Relaxed structures: P63/mmc WSe2(0001) on P3121 AlPO4(0001)

9 cells of WSe2(0001) on 4 of AlPO4(0001), with [2-1-10] along [11-20]; the film is strained by −1.1% and −1.1% in the plane and +0.9% along its normal. The learned potential PET-MAD placed the film on the substrate, for up to three pairs of terminations. DFT then relaxed up to 6 Å on each side of the interface, with the rest of the substrate held and the rest of the film rigid, and the same atoms of each slab alone.

The interface (24 Al, 96 O, 24 P, 72 Se and 36 W atoms), relaxed in r2SCAN+rVV10:
252
Lattice="-9.7838 0 0 4.8919 -8.473 0 0 0 60.48" pbc="T T F"
O -2.361 -8.274 6.887
O -4.807 -4.038 6.887
O 2.926 -8.211 7.145
O 0.48 -3.975 7.145
Al 4.187 -7.574 8.229
O -1.262 -5.642 8.239
P -5.176 -4.503 8.21
Al 1.741 -3.338 8.229
O -3.708 -1.406 8.239
P -7.622 -0.267 8.21
O -5.957 -5.863 8.269
P -0.474 -4.415 8.3
O -8.403 -1.627 8.269
P -2.92 -0.179 8.3
O -3.867 -7.634 8.838
O 1.276 -7.395 8.846
O -6.313 -3.398 8.838
O -1.17 -3.158 8.846
O -4.122 -4.649 9.333
O -6.567 -0.412 9.333
O 0.852 -4.548 9.377
O -1.594 -0.312 9.377
Al -3.585 -6.176 10.02
Al -6.031 -1.939 10.02
Al 1.243 -6.166 10.065
Al -1.204 -1.93 10.065
O -2.103 -5.99 10.853
O 2.772 -5.958 10.861
O -4.549 -1.753 10.853
O 0.326 -1.721 10.861
O -4.697 -6.685 11.293
O -7.143 -2.449 11.293
O 0.216 -6.67 11.366
O -2.23 -2.434 11.366
P -1.178 -6.508 11.945
P 3.709 -6.5 11.933
P -3.624 -2.271 11.945
P 1.263 -2.264 11.933
O -1.656 -7.855 12.468
O 3.236 -7.855 12.468
O -4.102 -3.619 12.468
O 0.79 -3.619 12.468
O -6.046 -5.511 13.101
O -1.154 -5.511 13.101
O -8.492 -1.275 13.101
O -3.6 -1.275 13.101
Al -5.081 -4.237 13.77
Al -0.189 -4.237 13.77
Al -7.526 0 13.77
Al -2.635 0 13.77
O -3.6 -7.198 14.439
O 1.292 -7.198 14.439
O -6.046 -2.962 14.439
O -1.154 -2.962 14.439
O -4.102 -4.854 15.073
O 0.79 -4.854 15.073
O -6.548 -0.618 15.073
O -1.656 -0.618 15.073
P -3.573 -6.189 15.584
P 1.319 -6.189 15.584
P -6.019 -1.952 15.584
P -1.127 -1.952 15.584
O -2.153 -5.979 16.096
O 2.739 -5.979 16.096
O -4.599 -1.743 16.096
O 0.293 -1.743 16.096
O -4.434 -6.717 16.729
O 0.458 -6.717 16.729
O -6.88 -2.48 16.729
O -1.988 -2.48 16.729
Al -1.129 -6.518 17.398
Al 3.763 -6.518 17.398
Al -3.575 -2.282 17.398
Al 1.317 -2.282 17.398
O -1.75 -7.992 18.067
O 3.142 -7.992 18.067
O -4.196 -3.755 18.067
O 0.696 -3.755 18.067
O -5.975 -5.362 18.701
O -1.083 -5.362 18.701
O -8.421 -1.125 18.701
O -3.529 -1.125 18.701
P -5.083 -4.237 19.212
P -0.191 -4.237 19.212
P -7.529 0 19.212
P -2.638 0 19.212
O -3.529 -7.348 19.723
O 1.363 -7.348 19.723
O -5.975 -3.111 19.723
O -1.083 -3.111 19.723
O -4.196 -4.718 20.357
O 0.696 -4.718 20.357
O -6.642 -0.481 20.357
O -1.75 -0.481 20.357
Al -3.575 -6.191 21.026
Al 1.317 -6.191 21.026
Al -6.021 -1.955 21.026
Al -1.129 -1.955 21.026
O -1.988 -5.993 21.695
O 2.904 -5.993 21.695
O -4.434 -1.756 21.695
O 0.458 -1.756 21.695
O -4.599 -6.73 22.328
O 0.293 -6.73 22.328
O -7.045 -2.494 22.328
O -2.153 -2.494 22.328
P -1.121 -6.494 22.839
P -5.99 -6.423 22.859
P -3.555 -2.162 22.905
P -8.428 -2.127 22.867
O -1.631 -7.787 23.471
O 0.809 -3.417 23.465
O 3.354 -7.66 23.627
O -4.111 -3.361 23.664
O -5.962 -5.233 23.774
O -3.419 -0.96 23.844
O -1.168 -5.421 23.913
O -8.474 -1.014 23.933
Al -0.343 -4.073 24.517
Al -2.74 -8.169 24.77
Al 2.409 -8.409 24.905
Al -5.316 -4.109 24.866
O -6.303 -2.638 25.104
O -1.483 -3.022 25.314
O -3.277 -6.617 25.469
O 1.688 -7.05 25.775
O 0.684 -4.731 25.793
O -6.567 -5.059 26.22
O -4.012 -4.322 26.243
P -5.976 -1.679 26.248
O -4.455 -1.342 26.204
O -1.42 -0.733 26.16
O -6.888 -0.468 26.195
P 1.864 -5.657 26.38
P -1.373 -2.195 26.61
P -3.21 -5.711 26.73
O -1.738 -5.252 27.01
Al -4.156 -2.797 27.264
O -0.147 -2.744 27.378
Al -0.171 -4.568 27.492
O -5.927 -2.517 27.578
O -2.515 -2.479 27.614
O 1.272 -5.593 27.829
O -3.887 -6.233 27.919
Se -1.728 -7.258 30.334
Se -6.596 -4.439 30.347
Se -0.117 -4.426 30.343
Se -8.239 -1.589 30.345
Se -4.99 -7.268 30.37
Se 1.559 -7.279 30.368
Se -3.361 -4.414 30.354
Se -4.944 -1.594 30.38
Se -1.701 -1.572 30.391
W -3.351 -6.31 32.021
W -0.089 -6.327 32.015
W 3.172 -6.312 32.045
W -4.982 -3.487 32.043
W -1.732 -3.471 32.034
W 1.554 -3.482 32.009
W -6.607 -0.659 32.028
W -3.333 -0.658 32.072
W -0.074 -0.662 32.062
Se -4.97 -7.242 33.726
Se -1.718 -7.25 33.702
Se 1.536 -7.239 33.728
Se -6.619 -4.422 33.712
Se -3.349 -4.431 33.712
Se -0.084 -4.431 33.679
Se -8.22 -1.617 33.714
Se -4.985 -1.603 33.724
Se -1.704 -1.61 33.743
Se -3.334 -8.204 37.102
Se -0.073 -8.204 37.102
Se 3.188 -8.204 37.102
Se -4.965 -5.38 37.102
Se -1.703 -5.38 37.102
Se 1.558 -5.38 37.102
Se -6.595 -2.555 37.102
Se -3.334 -2.555 37.102
Se -0.073 -2.555 37.102
W -3.334 -6.321 38.782
W -0.072 -6.321 38.782
W 3.189 -6.321 38.782
W -4.964 -3.497 38.782
W -1.703 -3.497 38.782
W 1.558 -3.497 38.782
W -6.595 -0.672 38.782
W -3.334 -0.672 38.782
W -0.073 -0.672 38.782
Se -3.335 -8.203 40.462
Se -0.073 -8.203 40.462
Se 3.188 -8.203 40.462
Se -4.965 -5.379 40.462
Se -1.704 -5.379 40.462
Se 1.557 -5.379 40.462
Se -6.596 -2.555 40.462
Se -3.334 -2.555 40.462
Se -0.073 -2.555 40.462
Se -3.337 -6.331 43.711
Se -0.076 -6.331 43.711
Se 3.185 -6.331 43.711
Se -4.968 -3.506 43.711
Se -1.707 -3.506 43.711
Se 1.555 -3.506 43.711
Se -6.598 -0.682 43.711
Se -3.337 -0.682 43.711
Se -0.076 -0.682 43.711
W -3.338 -8.214 45.389
W -0.076 -8.214 45.389
W 3.185 -8.214 45.389
W -4.968 -5.389 45.389
W -1.707 -5.389 45.389
W 1.554 -5.389 45.389
W -6.599 -2.565 45.389
W -3.338 -2.565 45.389
W -0.076 -2.565 45.389
Se -3.337 -6.331 47.068
Se -0.075 -6.331 47.068
Se 3.186 -6.331 47.068
Se -4.967 -3.507 47.068
Se -1.706 -3.507 47.068
Se 1.555 -3.507 47.068
Se -6.598 -0.683 47.068
Se -3.337 -0.683 47.068
Se -0.075 -0.683 47.068
Se -3.34 -8.215 50.38
Se -0.078 -8.215 50.38
Se 3.183 -8.215 50.38
Se -4.97 -5.391 50.38
Se -1.709 -5.391 50.38
Se 1.552 -5.391 50.38
Se -6.601 -2.567 50.38
Se -3.339 -2.567 50.38
Se -0.078 -2.567 50.38
W -3.34 -6.332 52.055
W -0.078 -6.332 52.055
W 3.183 -6.332 52.055
W -4.97 -3.507 52.055
W -1.709 -3.507 52.055
W 1.552 -3.507 52.055
W -6.601 -0.683 52.055
W -3.34 -0.683 52.055
W -0.078 -0.683 52.055
Se -3.338 -8.214 53.733
Se -0.077 -8.214 53.733
Se 3.185 -8.214 53.733
Se -4.969 -5.39 53.733
Se -1.707 -5.39 53.733
Se 1.554 -5.39 53.733
Se -6.599 -2.566 53.733
Se -3.338 -2.566 53.733
Se -0.077 -2.566 53.733

The strained slab of P63/mmc WSe2(0001) alone (72 Se and 36 W atoms), relaxed in r2SCAN+rVV10:
108
Lattice="-9.7838 0 0 4.8919 -8.473 0 0 0 38.4" pbc="T T F"
Se -4.968 -7.277 7.544
Se -1.707 -7.277 7.544
Se 1.555 -7.277 7.544
Se -6.599 -4.453 7.544
Se -3.337 -4.453 7.544
Se -0.076 -4.453 7.544
Se -8.229 -1.629 7.544
Se -4.968 -1.629 7.544
Se -1.707 -1.629 7.544
W -3.337 -6.336 9.222
W -0.076 -6.336 9.222
W 3.185 -6.336 9.222
W -4.968 -3.512 9.222
W -1.706 -3.512 9.222
W 1.555 -3.512 9.222
W -6.598 -0.687 9.222
W -3.337 -0.687 9.222
W -0.076 -0.687 9.222
Se -4.968 -7.277 10.9
Se -1.706 -7.277 10.9
Se 1.555 -7.277 10.9
Se -6.598 -4.453 10.9
Se -3.337 -4.453 10.9
Se -0.076 -4.453 10.9
Se -8.229 -1.629 10.9
Se -4.968 -1.629 10.9
Se -1.706 -1.629 10.9
Se -3.335 -8.221 14.17
Se -0.074 -8.221 14.17
Se 3.187 -8.221 14.17
Se -4.966 -5.397 14.17
Se -1.705 -5.397 14.17
Se 1.557 -5.397 14.17
Se -6.597 -2.572 14.17
Se -3.335 -2.572 14.17
Se -0.074 -2.572 14.17
W -3.335 -6.338 15.85
W -0.074 -6.338 15.85
W 3.188 -6.338 15.85
W -4.966 -3.514 15.85
W -1.704 -3.514 15.85
W 1.557 -3.514 15.85
W -6.596 -0.689 15.85
W -3.335 -0.689 15.85
W -0.074 -0.689 15.85
Se -3.336 -8.22 17.53
Se -0.074 -8.22 17.53
Se 3.187 -8.22 17.53
Se -4.966 -5.396 17.53
Se -1.705 -5.396 17.53
Se 1.556 -5.396 17.53
Se -6.597 -2.571 17.53
Se -3.336 -2.571 17.53
Se -0.074 -2.571 17.53
Se -3.338 -6.348 20.779
Se -0.077 -6.348 20.779
Se 3.184 -6.348 20.779
Se -4.969 -3.523 20.779
Se -1.708 -3.523 20.779
Se 1.553 -3.523 20.779
Se -6.6 -0.699 20.779
Se -3.338 -0.699 20.779
Se -0.077 -0.699 20.779
W -3.339 -8.231 22.458
W -0.077 -8.231 22.458
W 3.184 -8.231 22.458
W -4.969 -5.406 22.458
W -1.708 -5.406 22.458
W 1.553 -5.406 22.458
W -6.6 -2.582 22.458
W -3.339 -2.582 22.458
W -0.077 -2.582 22.458
Se -3.338 -6.348 24.136
Se -0.076 -6.348 24.136
Se 3.185 -6.348 24.136
Se -4.968 -3.524 24.136
Se -1.707 -3.524 24.136
Se 1.554 -3.524 24.136
Se -6.599 -0.7 24.136
Se -3.338 -0.7 24.136
Se -0.076 -0.7 24.136
Se -3.341 -8.232 27.449
Se -0.08 -8.232 27.449
Se 3.182 -8.232 27.449
Se -4.971 -5.408 27.449
Se -1.71 -5.408 27.449
Se 1.551 -5.408 27.449
Se -6.602 -2.583 27.449
Se -3.341 -2.583 27.449
Se -0.079 -2.583 27.449
W -3.341 -6.348 29.124
W -0.08 -6.348 29.124
W 3.182 -6.348 29.124
W -4.971 -3.524 29.124
W -1.71 -3.524 29.124
W 1.551 -3.524 29.124
W -6.602 -0.7 29.124
W -3.341 -0.7 29.124
W -0.08 -0.7 29.124
Se -3.339 -8.231 30.802
Se -0.078 -8.231 30.802
Se 3.183 -8.231 30.802
Se -4.97 -5.407 30.802
Se -1.708 -5.407 30.802
Se 1.553 -5.407 30.802
Se -6.601 -2.582 30.802
Se -3.339 -2.582 30.802
Se -0.078 -2.582 30.802
